Relaxed surfaces of GdAl (Pm-3m)

Miller indices refer to the conventional cell with roughly a = 3.6 Å. A slab's termination, or an adsorbate's site, needn't be the most stable one. Unless it was free, the lattice is the bulk crystal's, which may come from another functional.

A (110) slab (8 Al and 8 Gd atoms), relaxed in r2SCAN with the first 8 atoms held:
16
Lattice="5.0984 0 0 0 7.3851 0 0 0 23.0276" pbc="T T F"
Gd 2.549 0 10.239
Al 0 1.846 10.239
Gd 2.549 3.693 10.239
Al 0 5.539 10.239
Gd 0 0 12.788
Al 2.549 1.846 12.788
Gd 0 3.693 12.788
Al 2.549 5.539 12.788
Gd 0 0 7.625
Gd 0 3.693 7.625
Al 2.549 1.846 7.704
Al 2.549 5.539 7.704
Al 0 1.846 15.324
Al 0 5.539 15.324
Gd 2.549 0 15.403
Gd 2.549 3.693 15.403

A (100) slab (4 Al and 4 Gd atoms, net moment 0.5 μB), relaxed in r2SCAN with the first 4 atoms held:
8
Lattice="3.6051 0 0 0 3.6051 0 0 0 28.3038" pbc="T T F"
Gd 0 0 11.383
Al 1.803 1.803 13.229
Gd 0 0 15.075
Al 1.803 1.803 16.921
Gd 0 0 7.678
Al 1.803 1.803 9.455
Gd 0 0 18.796
Al 1.803 1.803 20.477

A (211) slab (14 Al and 14 Gd atoms), relaxed in r2SCAN:
28
Lattice="8.218 0 0 -1.5815 7.9046 0 0 0 24.2453" pbc="T T F"
Gd 3.203 0.764 7.705
Gd 6.522 4.716 7.705
Al 0.774 2.692 8.016
Al 4.092 6.644 8.016
Al 4.09 3.402 9.042
Al -0.81 7.355 9.042
Gd 6.539 1.39 9.121
Gd 1.639 5.342 9.121
Al -0.63 3.873 10.502
Al 2.688 7.825 10.502
Gd 1.861 1.892 10.775
Gd 5.179 5.844 10.775
Al 7.505 0.679 12.123
Gd 5.055 2.656 12.123
Al 2.605 4.632 12.123
Gd 0.155 6.608 12.123
Gd 0.031 3.419 13.47
Gd 3.349 7.372 13.47
Al 2.522 1.438 13.743
Al 5.84 5.39 13.743
Gd 3.571 3.921 15.124
Gd -1.329 7.874 15.124
Al 6.02 1.909 15.203
Al 1.12 5.861 15.203
Al 1.118 2.619 16.229
Al 4.436 6.571 16.229
Gd 3.588 0.595 16.541
Gd 6.907 4.547 16.541

A (210) slab (16 Al and 16 Gd atoms, net moment 0.9 μB), relaxed in r2SCAN:
32
Lattice="3.6051 0 0 0 16.436 0 0 0 28.3388" pbc="T T F"
Gd 0 16.068 7.85
Al 1.803 5.937 8.894
Al 1.803 13.766 8.862
Gd 0 11.255 9.08
Gd 0 3.444 9.168
Al 1.803 8.731 9.756
Al 1.803 0.987 9.95
Gd 0 14.982 11.075
Gd 0 6.69 11.202
Al 1.803 12.448 11.389
Al 1.803 4.192 11.706
Gd 0 9.995 12.271
Gd 0 1.721 12.452
Al 1.803 15.758 13.52
Al 1.803 7.759 13.588
Gd 0 13.184 14.077
Gd 0 5.144 14.262
Al 1.803 2.57 14.818
Al 1.803 10.569 14.751
Gd 0 0.171 15.887
Gd 0 8.333 16.068
Al 1.803 14.136 16.633
Al 1.803 5.88 16.95
Gd 0 11.638 17.136
Gd 0 3.346 17.264
Al 1.803 0.905 18.389
Al 1.803 9.597 18.583
Gd 0 14.884 19.171
Gd 0 7.073 19.258
Al 1.803 12.391 19.445
Al 1.803 4.562 19.477
Gd 0 2.26 20.488

A (111) slab (10 Al and 10 Gd atoms, net moment 0.5 μB), relaxed in r2SCAN:
20
Lattice="5.0984 0 0 0 8.974 0 0 0 25.8691" pbc="T T F"
Al 0 6.003 8.051
Gd 0 2.99 8.72
Gd 2.549 7.604 8.748
Al 2.549 4.613 9.534
Al 0 0.022 9.717
Gd 2.549 1.661 10.75
Gd 0 6.036 11.004
Al 0 3.055 11.814
Al 2.549 7.66 11.922
Gd 0 0.142 12.935
Gd 2.549 4.629 12.935
Al 2.549 1.599 13.947
Al 0 6.203 14.055
Gd 0 3.222 14.865
Gd 2.549 7.597 15.119
Al 0 0.262 16.152
Al 2.549 4.646 16.335
Gd 2.549 1.655 17.122
Gd 0 6.268 17.15
Al 0 3.256 17.818

A (221) slab (20 Al and 20 Gd atoms), relaxed in r2SCAN with the first 14 atoms held:
40
Lattice="8.218 0 0 -3.163 9.6938 0 0 0 27.4284" pbc="T T F"
Gd 5.055 1.649 11.907
Gd 3.474 6.496 11.907
Al 5.923 4.614 12.509
Al 4.342 9.461 12.509
Gd 0.155 2.732 13.112
Gd -1.426 7.579 13.112
Al 2.605 0.85 13.714
Al 1.024 5.697 13.714
Gd 3.474 3.815 14.317
Gd 1.892 8.662 14.317
Al 5.923 1.933 14.919
Al 4.342 6.78 14.919
Gd 0.155 0.051 15.521
Gd -1.426 4.898 15.521
Al 1.052 0.782 8.083
Gd 1.598 3.784 8.232
Gd 0.053 8.187 8.422
Al 3.704 1.646 8.899
Al 2.74 6.613 8.973
Gd 3.364 9.626 9.241
Gd 5.156 4.305 9.456
Al 5.599 7.418 9.816
Al -0.491 2.568 10.037
Gd 0.035 5.579 10.693
Gd 1.734 0.438 10.919
Al 2.536 3.497 11.154
Al 1.174 8.381 11.26
Al -0.707 7.86 16.168
Al 1.092 3.05 16.273
Gd 1.895 6.109 16.509
Gd 3.595 0.969 16.736
Al 4.121 3.981 17.391
Al 3.083 8.824 17.613
Gd 6.69 2.244 17.972
Gd 5.319 6.617 18.188
Al -0.076 4.903 18.529
Al -2.275 9.631 18.457
Gd 0.411 8.056 19.007
Gd 2.032 2.766 19.195
Al 2.577 5.768 19.346

A (310) slab (18 Al and 18 Gd atoms), relaxed in r2SCAN:
36
Lattice="7.3851 0 0 0 11.4003 0 0 0 24.5003" pbc="T T F"
Al 1.846 9.883 7.814
Al 5.539 9.883 7.814
Gd 0 4.736 8.008
Gd 3.693 4.736 8.008
Gd 0 0.921 8.366
Gd 3.693 0.921 8.366
Al 1.846 7.061 8.811
Al 5.539 7.061 8.811
Al 1.846 3.066 9.829
Al 5.539 3.066 9.829
Gd 0 9.156 10.091
Gd 3.693 9.156 10.091
Al 1.846 0.223 10.818
Al 5.539 0.223 10.818
Gd 0 5.561 11.177
Gd 3.693 5.561 11.177
Gd 0 2.28 12.25
Gd 3.693 2.28 12.25
Al 1.846 7.98 12.25
Al 5.539 7.98 12.25
Gd 0 10.399 13.324
Gd 3.693 10.399 13.324
Al 1.846 4.338 13.682
Al 5.539 4.338 13.682
Gd 0 6.804 14.409
Gd 3.693 6.804 14.409
Al 1.846 1.495 14.671
Al 5.539 1.495 14.671
Al 1.846 8.9 15.689
Al 5.539 8.9 15.689
Gd 0 3.639 16.134
Gd 3.693 3.639 16.134
Gd 0 11.224 16.492
Gd 3.693 11.224 16.492
Al 1.846 6.077 16.686
Al 5.539 6.077 16.686
